Relaxed structures: AlN

The amount of Co in AlN was varied, by putting it in place of one Al atom in cells of 54, 32 and 16 atoms. In each cell the atoms and the lattice relaxed.

AlN (F-43m), relaxed in LDA+U (Quantum ESPRESSO):
{"group": "F-43m", "cell": {"a": 4.348}, "sites": [["Al", "4a", 0, 0, 0], ["N", "4c", 0.25, 0.25, 0.25]]}

AlN (F-43m), relaxed in BEEF-vdW (VASP):
{"group": "F-43m", "cell": {"a": 4.403}, "sites": [["Al", "4a", 0, 0, 0], ["N", "4c", 0.25, 0.25, 0.25]]}

AlN (F-43m), relaxed in BLYP (SIESTA):
{"group": "F-43m", "cell": {"a": 4.446}, "sites": [["Al", "4a", 0, 0, 0], ["N", "4c", 0.25, 0.25, 0.25]]}

Co substituting for Al in AlN (F-43m), 3.7% Co, spin-polarized, relaxed in r2SCAN (our DFT code):
{"group": "F-43m", "cell": {"a": 13.121}, "sites": [["Al", "16e", 0.1667, 0.1667, 0.6667], ["Al", "16e", 0.1667, 0.1667, 0.3333], ["Al", "24f", 0, 0, 0.3333], ["Al", "48h", 0.0004, 0.1669, 0.8331], ["Co", "4a", 0, 0, 0], ["N", "4d", 0.25, 0.25, 0.75], ["N", "16e", "1/12", "1/12", "5/12"], ["N", "16e", 0.0854, 0.0854, 0.0854], ["N", "24g", 0.0833, 0.25, 0.25], ["N", "48h", 0.0834, 0.0834, 0.7499]]}

Co substituting for Al in AlN (F-43m), 3.7% Co, spin-polarized, relaxed in PBEsol (VASP):
{"group": "F-43m", "cell": {"a": 13.139}, "sites": [["Al", "16e", 0.1667, 0.1667, 0.6667], ["Al", "16e", 0.1667, 0.1667, 0.3333], ["Al", "24f", 0, 0, 0.3333], ["Al", "48h", 0.0005, 0.1668, 0.8332], ["Co", "4a", 0, 0, 0], ["N", "4d", 0.25, 0.25, 0.75], ["N", "16e", 0.0833, 0.0833, 0.4167], ["N", "16e", 0.0849, 0.0849, 0.0849], ["N", "24g", 0.0832, 0.25, 0.25], ["N", "48h", 0.0834, 0.0834, 0.7499]]}

Co substituting for Al in AlN (F-43m), 3.7% Co, spin-polarized, relaxed in BEEF-vdW (VASP):
{"group": "F-43m", "cell": {"a": 13.224}, "sites": [["Al", "16e", 0.1667, 0.1667, 0.6667], ["Al", "16e", 0.1667, 0.1667, 0.3333], ["Al", "24f", 0, 0, 0.3333], ["Al", "48h", 0.0005, 0.167, 0.833], ["Co", "4a", 0, 0, 0], ["N", "4d", 0.25, 0.25, 0.75], ["N", "16e", 0.0833, 0.0833, 0.4167], ["N", "16e", 0.0858, 0.0858, 0.0858], ["N", "24g", 0.0833, 0.25, 0.25], ["N", "48h", 0.0834, 0.0834, 0.7499]]}

Co substituting for Al in AlN (F-43m), 6.25% Co, spin-polarized, relaxed in r2SCAN (our DFT code):
{"group": "I-43m", "cell": {"a": 8.753}, "sites": [["Al", "6b", 0, 0, 0.5], ["Al", "24g", 0.0008, 0.2505, 0.2505], ["Co", "2a", 0, 0, 0], ["N", "8c", 0.1282, 0.1282, 0.8718], ["N", "24g", 0.1248, 0.1248, 0.3752]]}

Co substituting for Al in AlN (F-43m), 6.25% Co, spin-polarized, relaxed in PBEsol (VASP):
{"group": "I-43m", "cell": {"a": 8.762}, "sites": [["Al", "6b", 0, 0, 0.5], ["Al", "24g", 0.0011, 0.2502, 0.2502], ["Co", "2a", 0, 0, 0], ["N", "8c", 0.1275, 0.1275, 0.8725], ["N", "24g", 0.1247, 0.375, 0.625]]}

Co substituting for Al in AlN (F-43m), 6.25% Co, spin-polarized, relaxed in BEEF-vdW (VASP):
{"group": "I-43m", "cell": {"a": 8.822}, "sites": [["Al", "6b", 0, 0, 0.5], ["Al", "24g", 0.001, 0.2505, 0.2505], ["Co", "2a", 0, 0, 0], ["N", "8c", 0.1289, 0.1289, 0.8711], ["N", "24g", 0.1248, 0.3752, 0.6248]]}

Co substituting for Al in AlN (F-43m), 12.5% Co, spin-polarized, relaxed in r2SCAN (our DFT code):
{"group": "F-43m", "cell": {"a": 8.765}, "sites": [["Al", "4b", 0, 0, 0.5], ["Al", "24g", 0.0009, 0.25, 0.75], ["Co", "4a", 0, 0, 0], ["N", "16e", 0.125, 0.125, 0.625], ["N", "16e", 0.1275, 0.1275, 0.1275]]}

Co substituting for Al in AlN (F-43m), 12.5% Co, spin-polarized, relaxed in PBEsol (VASP):
{"group": "F-43m", "cell": {"a": 8.768}, "sites": [["Al", "4b", 0, 0, 0.5], ["Al", "24g", 0.0012, 0.25, 0.75], ["Co", "4a", 0, 0, 0], ["N", "16e", 0.1249, 0.1249, 0.6249], ["N", "16e", 0.127, 0.127, 0.127]]}

Co substituting for Al in AlN (F-43m), 12.5% Co, spin-polarized, relaxed in LDA (GPAW):
{"group": "F-43m", "cell": {"a": 8.712}, "sites": [["Al", "4b", 0, 0, 0.5], ["Al", "24g", 0.0013, 0.25, 0.75], ["Co", "4a", 0, 0, 0], ["N", "16e", 0.1249, 0.1249, 0.6249], ["N", "16e", 0.127, 0.127, 0.127]]}

Co substituting for Al in AlN (F-43m), 12.5% Co, spin-polarized, relaxed in BEEF-vdW (VASP):
{"group": "F-43m", "cell": {"a": 8.836}, "sites": [["Al", "4b", 0, 0, 0.5], ["Al", "24g", 0.0011, 0.25, 0.75], ["Co", "4a", 0, 0, 0], ["N", "16e", 0.125, 0.125, 0.625], ["N", "16e", 0.1281, 0.1281, 0.1281]]}

Co substituting for Al in AlN (F-43m), 12.5% Co, spin-polarized, relaxed in BLYP (SIESTA):
{"group": "F-43m", "cell": {"a": 8.921}, "sites": [["Al", "4b", 0, 0, 0.5], ["Al", "24g", 0.0011, 0.25, 0.75], ["Co", "4a", 0, 0, 0], ["N", "16e", 0.125, 0.125, 0.625], ["N", "16e", 0.128, 0.128, 0.128]]}
